Relaxed structures: amorphous Ge23In5Te72

A learned potential made each cell by melting and quenching, and DFT then relaxed it at 0 K.

A cell of the glass, with its volume free (Ge23In4Te71), relaxed in r2SCAN+rVV10:
98
Lattice="15.0896 0 0 0 15.0896 0 0 0 15.0896" pbc="T T T"
Te 7.331 6.975 0.15
Te 3.918 5.586 0.3
Te 7.072 13.063 0.508
Te 11.409 8.776 0.566
Te 5.534 1.519 1.213
Te 12.917 4.204 1.207
Ge 0.803 9.291 1.238
Te 0.082 6.713 1.279
Te 10.337 1.078 1.407
Te 6.9 10.566 1.732
Te 3.18 10.397 1.938
Te 12.916 14.824 2.055
In 9.633 10.292 2.204
Te 13.784 10.577 2.2
Te 4.038 14.494 2.267
Ge 13.835 2.147 2.493
Te 1.278 2.781 2.493
Ge 10.753 6.614 2.478
In 8.789 14.012 2.519
Te 4.025 5.109 3.046
Te 0.562 13.701 3.186
Te 6.461 6.972 3.458
Te 10.85 12.39 3.521
Te 5.77 2.92 3.577
Ge 2.219 0.632 3.693
Te 9.622 4.126 4.029
Te 13.016 6.921 4.066
Te 9.108 8.187 4.081
Te 7.443 0.22 4.639
Ge 12.831 9.7 4.6
Te 2.13 7.832 4.774
Te 13.622 2.328 5.138
Te 5.754 13.279 5.509
In 11.924 4.682 5.555
Te 2.362 10.449 5.563
Ge 14.847 10.691 5.9
Te 7.528 11.246 5.867
Te 14.432 13.313 5.895
Te 11.322 0.759 5.951
Ge 3.702 3.617 6.126
Te 5.54 7.235 6.098
Te 2.802 0.997 6.238
Te 8.061 3.665 6.266
Te 1.229 4.304 7.113
Ge 7.64 6.1 7.138
Ge 1.568 6.861 7.139
Te 9.774 7.614 7.128
Te 11.458 10.957 7.589
Te 8.83 14.808 7.634
Ge 9.088 12.17 7.743
Te 14.223 7.378 8.01
Ge 11.994 1.706 8.314
Te 11.784 4.314 8.335
Te 14.517 10.13 8.504
Te 5.049 3.472 8.572
Te 13.438 13.413 8.718
Te 4.696 14.382 8.866
Te 3.256 7.583 8.974
Te 14.349 0.94 9.086
Ge 7.003 5.212 9.341
Te 6.349 9.804 9.292
Te 10.217 0.568 9.947
Te 10.42 7.262 9.878
Ge 10.757 9.806 9.903
Te 2.537 0.399 10.194
Te 0.799 4.239 10.349
Te 8.549 11.331 10.304
Te 2.398 11.119 10.373
Ge 0.736 7.098 10.54
In 3.574 5.03 10.639
Te 8.311 3.413 10.707
Ge 4.945 11.151 11.055
Te 11.393 13.015 11.185
Te 5.96 13.58 11.205
Te 6.198 6.682 11.395
Ge 1.932 13.395 11.636
Te 12.424 10.418 11.777
Te 12.328 4.598 11.961
Te 4.538 2.836 12.396
Ge 6.703 4.316 12.536
Te 13.524 7.039 12.466
Te 14.73 13.986 12.653
Te 2.693 7.066 12.756
Te 11.97 1.495 12.912
Te 7.635 1.104 13.33
Te 0.657 3.578 13.262
Te 5.491 9.943 13.312
Te 10.007 12.78 13.703
Te 9.47 7.898 13.766
Te 0.884 10.174 13.787
Ge 0.527 6.109 13.861
Ge 9.947 0.269 14.007
Te 3.157 13.477 14.027
Ge 11.09 3.728 14.208
Ge 3.379 10.845 14.481
Ge 3.127 3.032 14.77
Te 7.715 4.189 14.919
Ge 0.57 12.855 14.911

A cell of the glass, with its volume free (Ge23In6Te73), relaxed in r2SCAN+rVV10:
102
Lattice="15.2754 0 0 0 15.2754 0 0 0 15.2754" pbc="T T T"
Ge 12.605 0.615 0.146
Ge 12.526 7.181 0.258
Te 12.03 9.771 0.267
Te 7.937 0.483 0.508
Te 4.98 8.918 0.537
Te 3.695 6.507 0.733
Te 15.021 6.764 0.727
Te 7.619 8.137 0.752
Te 12.306 3.034 0.948
Te 11.481 13.952 1.468
Te 1.152 2.84 1.691
Te 4.938 12.732 1.79
Te 10.79 6.135 1.955
Te 0.542 11.846 1.974
Te 2.646 14.311 2.442
Te 5.429 3.058 2.566
Te 8.795 11.92 2.564
Ge 8.271 9.356 2.987
Te 12.558 9.867 2.968
Te 2.006 9.731 3.133
In 15.024 8.099 3.208
Ge 0.526 0.826 3.436
Ge 10.486 8.261 3.424
Ge 4.085 1.015 3.489
Te 3.635 6.709 3.596
In 1.795 4.582 3.787
Te 13.309 1.44 4.148
Ge 11.673 14.656 4.158
Te 7.321 5.808 4.489
Te 14.505 5.683 4.717
Te 5.999 14.872 4.655
Ge 6.832 3.262 4.759
Te 6.598 9.294 4.904
Te 13.479 12.62 4.915
Te 8.871 1.615 5
Te 2.264 2.093 5.233
Te 10.809 3.627 5.472
Te 10.945 7.804 5.925
Te 9.325 11.816 5.901
Ge 9.312 5.736 6.161
Te 0.379 13.707 6.278
Te 4.084 11.881 6.43
Te 4.158 7.033 6.737
Te 0.136 9.167 6.821
Ge 11.635 12.435 6.86
Ge 5.356 0.474 6.997
Te 5.577 3.073 7.079
Ge 15.264 6.597 7.105
Ge 8.525 9.382 7.195
In 2.903 9.486 7.301
Te 11.46 15.051 7.402
Te 14.794 2.837 7.584
Te 2.199 5.466 7.938
In 14.189 0.103 8.024
Te 3.022 14.919 8
Te 7.107 14.325 8.306
Te 8.23 6.436 8.428
Ge 5.527 12.245 8.582
Te 10.399 3.199 8.74
Te 12.579 10.845 8.68
Te 13.244 6.408 8.815
Ge 12.933 3.819 9.076
Te 6.578 10.074 9.388
Te 2.64 1.887 9.719
Te 10.072 10.166 9.668
Te 10.044 14.296 9.926
Ge 10.235 7.399 10.044
Te 3.088 9.584 10.192
Te 0.456 8.757 10.414
Te 3.838 13.073 10.634
Te 14.53 14.191 10.593
Te 6.01 4.107 10.79
Te 4.593 7.179 10.901
Te 1.043 4.429 11.228
In 4.398 0.503 11.428
Te 13.516 2.541 11.374
Te 7.112 1.433 11.486
Te 10.122 3.69 11.491
Ge 12.12 14.055 11.506
Te 8.241 7.735 11.858
Ge 8.025 5.153 11.992
Te 8.011 13.703 12.04
Te 2.763 6.21 12.581
Ge 0.774 1.139 12.817
Te 4.761 11.567 12.911
Te 11.731 11.954 12.911
Te 0.443 11.7 12.978
Te 12.009 6.473 13.12
Te 11.23 0.698 13.158
Te 0.251 8.934 13.164
In 13.232 4.06 13.777
Te 0.85 3.684 14.033
Te 3.342 0.314 14.068
Ge 6.917 2.168 14.094
Ge 9.518 14.011 14.268
Te 4.416 2.854 14.439
Te 8.07 4.451 14.525
Ge 6.064 13.579 14.706
Te 2.529 11.955 14.891
Ge 13.75 12.341 14.867
Te 15.005 14.993 14.996
Te 8.112 11.736 15.074

A cell of the glass, with its volume free (Ge23In4Te71), relaxed in r2SCAN+rVV10:
98
Lattice="15.0625 0 0 0 15.0625 0 0 0 15.0625" pbc="T T T"
Ge 11.114 9.388 0.166
Te 7.031 9.547 0.232
Te 0.746 6.177 0.365
Te 5.581 1.747 0.49
Ge 2.95 4.87 0.491
Te 13.772 9.378 0.741
Te 12.5 0.556 0.774
Te 2.907 10.04 0.868
Ge 7.189 12.694 0.92
Te 7.924 0.23 1.911
In 14.314 12.143 1.879
Te 11.741 13.25 1.897
Te 5.035 8.602 2.013
Te 14.549 3.244 2.124
Te 12.367 6.659 2.381
Te 9.977 3.396 2.452
Te 8.394 7.166 2.524
Te 7.339 4.422 2.649
Te 10.062 9.847 2.596
Te 1.991 0.108 2.682
Ge 4.094 1.749 2.674
Te 5.308 12.329 2.915
Te 3.463 4.26 3.005
Ge 14.337 5.389 3.578
Te 1.087 7.313 3.676
Ge 6.599 14.354 3.918
Ge 11.026 5.191 4.063
Te 12.377 9.18 4.282
Te 0.706 11.803 4.345
In 0.472 1.917 4.387
Ge 3.003 13.402 4.629
Te 5.13 1.164 4.978
Te 9.226 6.75 5.237
Te 7.85 10.781 5.302
Ge 7.417 4.521 5.448
Te 5.242 6.072 5.465
Te 9.231 1.88 5.594
Te 12.952 4.648 5.722
Te 10.292 14.327 5.706
Te 13.568 0.403 5.778
Ge 7.892 13.326 5.751
Te 12.122 11.561 5.941
Te 1.776 3.712 6.087
Te 14.869 8.01 6.095
Te 3.714 10.198 6.065
Ge 14.812 12.983 6.702
Te 2.153 14.485 7.157
Ge 1.815 9.047 7.465
Ge 8.009 1.35 7.81
Te 5.804 7.35 7.886
Te 8.573 9.823 7.904
Te 6.709 14.135 7.939
Ge 11.084 10.594 8.133
Ge 13.892 1.313 8.221
Te 9.94 5.48 8.242
Te 6.093 3.023 8.289
Ge 0.592 3.074 8.297
Te 4.857 11.108 8.433
Te 12.699 8.635 8.818
Te 2.754 7.03 8.921
Ge 2.72 12.591 8.89
Te 0.674 10.887 8.97
Te 14.056 5.074 9.059
In 7.317 5.347 9.278
Te 9.971 0.575 9.494
Te 11.974 2.611 9.474
Te 14.349 14.346 9.817
Te 2.479 2.511 9.951
Ge 10.855 7.206 10.009
Te 11.226 12.299 10.082
Te 0.602 6.616 10.68
Te 9.09 8.875 10.865
Ge 1.251 0.519 11.071
Te 6.1 1.05 11.185
Te 6.877 11.726 11.298
Te 3.032 13.64 11.296
Te 5.439 8.078 11.44
Ge 8.674 1.493 11.69
Te 3.242 9.824 11.698
Ge 11.373 10.162 11.742
Te 4.259 5.638 12.045
Te 7.357 4.993 12.082
Te 9.931 3.733 12.158
Te 12.141 6.336 12.245
Ge 6.717 13.977 12.545
Te 12.87 0.127 13.039
Te 14.16 12.267 13.019
Te 14.881 9.4 13.244
Te 0.318 1.417 13.362
Te 9.104 14.633 13.431
In 5.138 10.848 13.529
Te 10.069 11.302 13.842
Te 3.305 2.773 14.023
Ge 2.293 8.101 14.014
Te 10.391 7 14.234
Te 5.01 13.511 14.519
Te 4.858 6.54 14.781
Te 0.944 13.003 14.888

A cell of the glass, with its volume free (Ge23In6Te73), relaxed in r2SCAN+rVV10:
102
Lattice="15.1707 0 0 0 15.1707 0 0 0 15.1707" pbc="T T T"
Te 13.189 7.378 0.157
In 10.919 15.155 0.184
Te 7.495 9.199 0.355
Te 9.127 5.137 0.604
Te 6.353 13.951 0.578
In 11.973 4.973 0.805
In 0.555 6.561 0.891
Te 4.852 4.52 1.394
Te 1.286 9.308 1.434
Ge 3.89 9.024 1.696
Te 4.542 11.578 1.726
Ge 13.489 11.84 1.728
Te 4.066 1.851 1.814
Te 9.116 1.538 1.945
Te 8.334 7.301 2.208
Te 1.177 14.29 2.176
Te 10.932 10.716 2.275
Te 12.558 14.353 2.486
Te 1.309 1.884 2.663
Te 13.12 3.331 2.77
Te 0.989 5.121 3.285
Te 8.16 14.141 3.296
Ge 3.565 5.543 3.462
Ge 10.546 12.987 3.532
Te 13.579 7.835 3.913
Te 4.496 7.948 3.988
Ge 0.81 9.231 4.212
Te 6.756 3.555 4.264
Te 6.92 11.506 4.324
Te 14.57 11.609 4.319
Te 10.87 2.931 4.556
In 2.18 13.797 4.721
Ge 10.984 5.667 4.777
Ge 12.239 10.206 4.82
Te 4.716 15.093 4.868
Te 4.221 4.015 5.47
Te 8.409 6.217 5.513
Te 9.766 8.712 5.712
Ge 5.24 12.787 5.915
Te 13.201 0.455 5.972
Te 3.054 11.407 6.036
Te 10.831 12.537 6.103
Te 8.809 15.114 6.351
Te 8.252 2.79 6.451
Ge 13.961 7.48 6.497
Ge 13.533 3.253 6.772
Te 1.266 7.032 6.939
Te 0.309 14.317 6.923
Te 1.055 3.417 7.048
In 8.297 10.905 6.989
Te 12.1 5.823 7.345
Te 13.216 9.759 7.58
Te 6.137 9.071 8.091
Te 6.611 13.126 8.217
Te 3.803 0.61 8.277
Ge 10.862 8.429 8.327
Ge 1.22 1.226 8.39
Te 5.799 4.599 8.63
In 12.093 0.193 8.651
Ge 2.037 9.095 8.795
Te 9.342 0.386 9.078
Ge 3.109 4.905 9.21
Te 12.876 2.813 9.403
Te 10.032 10.994 9.379
Ge 5.534 11.134 9.629
Te 13.565 13.191 9.688
Te 7.907 7.281 9.859
Te 14.834 9.537 10.21
Te 3.121 11.649 10.376
Ge 14.892 1.083 10.527
Te 7.152 3.219 10.631
Te 3.514 7.446 10.562
Ge 3.702 0.862 10.817
Te 15.026 5.503 10.764
Ge 8.71 9.522 11.071
Te 9.953 5.508 11.274
Te 11.934 7.534 11.341
Ge 0.672 3.156 11.64
Te 3.343 3.428 11.597
Te 5.868 14.993 11.807
Te 6.678 10.885 11.988
Te 9.305 13.872 12.032
Te 1.766 14.691 11.974
Ge 1.514 6.93 12.187
Te 12.198 12.768 12.177
Ge 3.576 9.981 12.536
Te 10.554 1.386 12.747
Te 0.764 9.37 12.856
Te 6.555 4.523 12.985
Te 10.459 9.193 13.004
Ge 8.406 6.512 13.321
Te 12.357 3.738 13.373
Te 13.315 15.062 13.431
Te 14.718 12.563 13.781
Ge 4.543 14.257 13.942
Te 14.93 2.917 14.191
Te 2.558 5.758 14.253
Te 2.672 0.89 14.359
Te 3.031 12.095 14.479
Te 9.889 12.639 14.548
Te 5.102 7.837 14.829
Te 7.085 1.426 15.127

A cell of the glass, with its volume free (Ge23In4Te71), relaxed in r2SCAN+rVV10:
98
Lattice="15.0317 0 0 0 15.0317 0 0 0 15.0317" pbc="T T T"
Ge 1.393 2.378 0.295
Te 9.089 6.505 0.254
Ge 3.243 10.63 0.427
Te 8.724 2.34 0.68
Te 12.706 0.987 0.768
Te 0.869 7.992 0.753
Te 12.153 9.031 0.769
Te 5.387 12.398 0.88
Te 3.318 0.786 0.983
Te 9.788 12.627 0.984
Ge 1.616 5.479 1.08
Te 14.771 12.348 1.608
Te 5.267 7.006 2.081
Ge 10.282 10.332 2.111
Te 0.217 3.543 2.299
Te 7.815 9.299 2.28
Ge 3.732 9.109 2.569
Te 10.775 3.329 2.916
Te 3.393 5.169 2.938
Te 12.624 6.724 2.863
Te 6.549 3.369 2.961
Te 11.214 14.019 3.007
Ge 6.898 11.811 3.164
Te 0.557 14.437 3.246
Te 8.172 0.442 3.721
Te 2.795 12.323 3.904
Te 1.778 7.871 4.002
Ge 8.645 4.205 4.262
Te 0.12 10.087 4.644
Te 11.012 10.321 4.628
Te 4.917 10.445 4.572
Te 12.681 4.503 4.741
Te 9.264 6.778 4.656
Ge 13.02 8.575 4.708
Te 13.419 0.365 4.842
Te 9.467 13.405 5.11
Te 5.796 0.833 5.185
Ge 5.432 4.172 5.866
Te 2.51 0.956 5.993
Te 5.207 6.848 6.187
Ge 3.184 13.443 6.226
Ge 14.432 2.994 6.731
Te 7.988 3.564 6.722
Ge 7.668 7.348 6.704
Te 13.262 12.915 6.671
Te 11.11 1.539 6.814
Te 1.181 5.059 6.798
Ge 10.869 5.325 6.769
Te 5.759 13.474 6.752
Te 8.138 9.903 7.095
Te 12.506 7.505 7.232
Te 1.939 12.084 8.016
Te 0.627 0.829 8.064
Ge 11.825 14.469 8.174
Te 3.849 3.358 8.299
Ge 14.846 6.628 8.33
Te 12.477 3.394 8.583
Te 1.262 8.715 8.573
Te 8.378 5.967 8.842
Te 12.601 11.002 8.869
Te 9.476 13.457 8.912
Te 6.097 1.788 9.044
Te 4.498 8.667 9.303
Ge 6.86 9.641 9.383
In 5.111 14.27 9.838
Te 2.143 14.112 10.049
Te 13.182 14.943 10.338
Te 4.249 5.095 10.389
Te 14.493 5.079 10.423
Te 9.102 0.677 10.548
Te 14.754 10.258 10.503
Te 8.337 8.02 10.837
Te 6.391 11.799 10.901
Ge 11.765 12.737 11.072
Ge 3.969 10.399 11.321
Te 11.577 7.832 11.585
Te 8.476 3.762 11.703
Te 2.238 1.665 11.832
In 5.686 3.049 11.794
Ge 13.798 6.71 12.45
Te 11.74 3.656 12.584
Te 6.01 0.192 12.7
Te 10.11 14.556 12.933
Te 1.088 7.855 12.995
Te 13.324 11.578 12.98
Te 2.735 12.769 13.011
Te 9.142 10.446 13.126
Ge 3.584 0.174 13.502
Te 14.662 1.137 13.689
Te 4.65 8.937 13.67
Te 2.102 4.374 13.759
Ge 10.411 8.275 13.893
In 0.144 13.346 14.081
Ge 10.811 1.767 14.171
Ge 7.957 4.4 14.162
Te 5.37 4.427 14.316
Te 13.225 5.111 14.455
In 6.879 10.282 14.759

A cell of the glass, with its volume free (Ge23In6Te73), relaxed in r2SCAN+rVV10:
102
Lattice="15.3193 0 0 0 15.3193 0 0 0 15.3193" pbc="T T T"
Te 13.265 2.084 0.486
Te 10.397 10.837 0.528
Te 2.536 11.804 0.55
Te 8.129 1.828 0.568
In 13.199 10.515 0.569
Te 4.886 14.899 0.672
Te 11.204 7.147 0.827
Te 5.273 4.83 0.888
Te 9.388 4.267 1.134
Ge 4.487 10.17 1.217
Ge 1.582 7.678 1.435
Ge 13.524 6.079 1.849
Te 1.58 5.117 2.047
In 11.291 14.387 2.053
Te 3.741 1.638 2.171
Te 1.185 0.672 2.307
Te 6.538 11.368 2.333
Te 14.554 8.617 2.371
Te 13.732 12.813 2.481
Ge 5.082 13.483 2.848
In 5.517 6.498 3.103
Te 11.548 1.649 3.182
Te 3.419 8.626 3.161
Te 7.989 7.812 3.304
Te 7.17 2.016 3.907
Te 2.932 12.301 3.881
Te 9.269 13.684 3.948
Te 12.289 5.092 4.328
Ge 9.507 0.866 4.61
Te 1.603 14.495 4.914
In 5.765 14.997 4.871
Te 11.586 7.949 5.016
Ge 13.018 12.035 4.952
Te 4.581 4.92 5.315
Te 0.706 2.814 5.373
Te 6.841 9.175 5.42
Te 10.71 10.742 5.375
Te 0.411 6.813 5.936
Te 15.01 10.694 5.906
Ge 6.705 3.527 6.024
Ge 14.261 4.651 5.969
Te 12.89 14.394 6.024
Te 8.716 5.118 6.299
Te 3.662 0.59 6.445
Ge 13.769 8.438 6.398
Te 7.249 13.44 6.753
Te 9.955 1.528 7.06
Ge 7.253 7.163 7.075
Te 3.528 9.351 7.696
Te 2.982 12.048 7.842
Ge 0.574 2.545 7.967
Te 5.998 2.029 8.062
Te 5.021 6.194 8.196
Te 10.641 11.708 8.22
Te 13.664 3.818 8.413
Ge 8.024 0.225 8.47
Ge 13.74 14.132 8.494
Ge 5.367 12.806 8.554
Te 0.641 0.114 8.914
Te 13.143 8.118 8.912
Te 2.83 3.349 9.089
Te 8.929 7.46 9.097
Ge 10.827 9.296 9.26
Te 14.564 11.868 9.47
Te 6.619 10.957 9.858
Te 11.803 15.084 10.022
Ge 4.472 9.489 10.142
Te 4.639 14.81 10.079
Te 0.857 6.862 10.36
Te 10.412 3.34 10.659
Te 5.242 7.14 10.924
Ge 1.603 4.446 11.088
Te 10.771 12.56 11.124
In 13.936 5.677 11.469
Te 11.124 5.863 11.474
Te 14.775 3.006 11.593
Te 2.476 10.319 11.605
Ge 13.39 12.328 11.755
Te 10.761 9.56 11.942
Te 8.487 0.451 11.986
Te 8.096 8.366 12.058
Ge 6.08 14.763 12.245
Te 2.206 14.258 12.554
Te 13.674 14.788 12.567
Te 7.738 4.734 12.675
Te 4.824 1.553 13.203
Te 3.119 4.704 13.233
Te 14.21 10.329 13.201
Te 11.684 2.304 13.329
Ge 3.427 12.08 13.368
Ge 7.337 2.293 13.464
Te 6.015 12.51 13.597
Te 1.966 8.386 14.241
In 11.504 4.967 14.286
Te 14.371 6.104 14.341
Te 4.786 8.497 14.546
Te 0.223 13.923 14.503
Te 0.571 1.902 14.853
Ge 1.067 4.491 14.874
Te 7.931 8.234 14.942
Te 10.392 13.436 14.927
Ge 7.482 5.602 15.12
